Relaxed structures: Im-3m Na(110) on Pm-3m TmTl(110)

6 cells of Na(110) on 4 of TmTl(110), with [1-1-1] along [001]; the film is strained by +2.3% and +2.3% in the plane and −1.7% along its normal. The learned potential PET-MAD placed the film on the substrate, for up to three pairs of terminations. DFT then relaxed up to 6 Å on each side of the interface, with the rest of the substrate held and the rest of the film rigid, and the same atoms of each slab alone.

The interface (Na24Tl20Tm20), relaxed in r2SCAN+rVV10:
64
Lattice="7.4147 0 0 0 10.4859 0 0 0 35.84" pbc="T T F"
Tl 1.846 2.63 6.646
Tl 5.553 2.63 6.646
Tl 1.846 7.873 6.646
Tl 5.553 7.873 6.646
Tm 3.699 0.01 6.745
Tm 7.407 0.01 6.745
Tm 3.699 5.253 6.745
Tm 7.407 5.253 6.745
Tl 1.852 0.009 9.452
Tl 5.559 0.009 9.452
Tm 3.704 2.627 9.471
Tm 7.411 2.627 9.471
Tl 1.852 5.252 9.452
Tl 5.559 5.252 9.452
Tm 3.704 7.87 9.471
Tm 7.411 7.87 9.471
Tm 0 0 12.15
Tm 3.707 0 12.15
Tl 1.854 2.622 12.15
Tl 5.561 2.622 12.15
Tm 0 5.243 12.15
Tm 3.707 5.243 12.15
Tl 1.854 7.865 12.15
Tl 5.561 7.865 12.15
Tm 3.699 2.608 14.846
Tm 7.406 2.607 14.822
Tl 1.857 5.233 14.762
Tl 5.565 5.233 14.761
Tm 3.703 7.854 14.825
Tm 7.411 7.856 14.849
Tl 1.857 10.472 14.752
Tl 5.564 10.472 14.752
Tm 0.019 5.192 17.33
Tm 3.728 5.265 17.329
Tm 0.019 0.027 17.367
Tm 3.729 10.427 17.367
Tl 1.881 2.58 17.786
Tl 5.518 2.58 17.79
Tl 1.86 7.875 17.797
Tl 5.637 7.875 17.802
Na 7.306 3.263 20.349
Na 3.601 3.253 20.357
Na 0.136 7.162 20.363
Na 3.847 7.152 20.354
Na 1.875 10.442 20.455
Na 5.582 10.444 20.459
Na 1.898 5.229 23.221
Na 5.606 5.231 23.224
Na 0.707 1.709 23.434
Na 4.417 1.715 23.442
Na 6.858 8.748 23.447
Na 3.153 8.751 23.439
Na 3.166 3.488 26.287
Na 6.873 3.488 26.287
Na 0.694 6.983 26.287
Na 4.402 6.983 26.287
Na 1.93 10.479 26.287
Na 5.637 10.479 26.287
Na 0.694 1.744 29.191
Na 4.402 1.744 29.191
Na 1.93 5.24 29.191
Na 5.638 5.24 29.191
Na 3.166 8.735 29.191
Na 6.873 8.735 29.191

The strained slab of Im-3m Na(110) alone (Na24), relaxed in r2SCAN+rVV10:
24
Lattice="7.4147 0 0 0 10.4859 0 0 0 22.4" pbc="T T F"
Na 3.17 3.477 6.923
Na 6.879 3.475 6.917
Na 0.705 6.971 6.926
Na 4.41 6.973 6.92
Na 1.939 10.469 6.919
Na 5.646 10.469 6.927
Na 0.699 1.731 9.692
Na 4.406 1.735 9.696
Na 1.94 5.228 9.698
Na 5.647 5.226 9.691
Na 3.169 8.725 9.691
Na 6.877 8.721 9.697
Na 3.173 3.487 12.639
Na 6.88 3.487 12.639
Na 0.701 6.982 12.639
Na 4.408 6.982 12.639
Na 1.937 10.477 12.639
Na 5.644 10.477 12.639
Na 0.701 1.743 15.543
Na 4.409 1.743 15.543
Na 1.937 5.239 15.543
Na 5.644 5.239 15.543
Na 3.173 8.734 15.543
Na 6.88 8.734 15.543
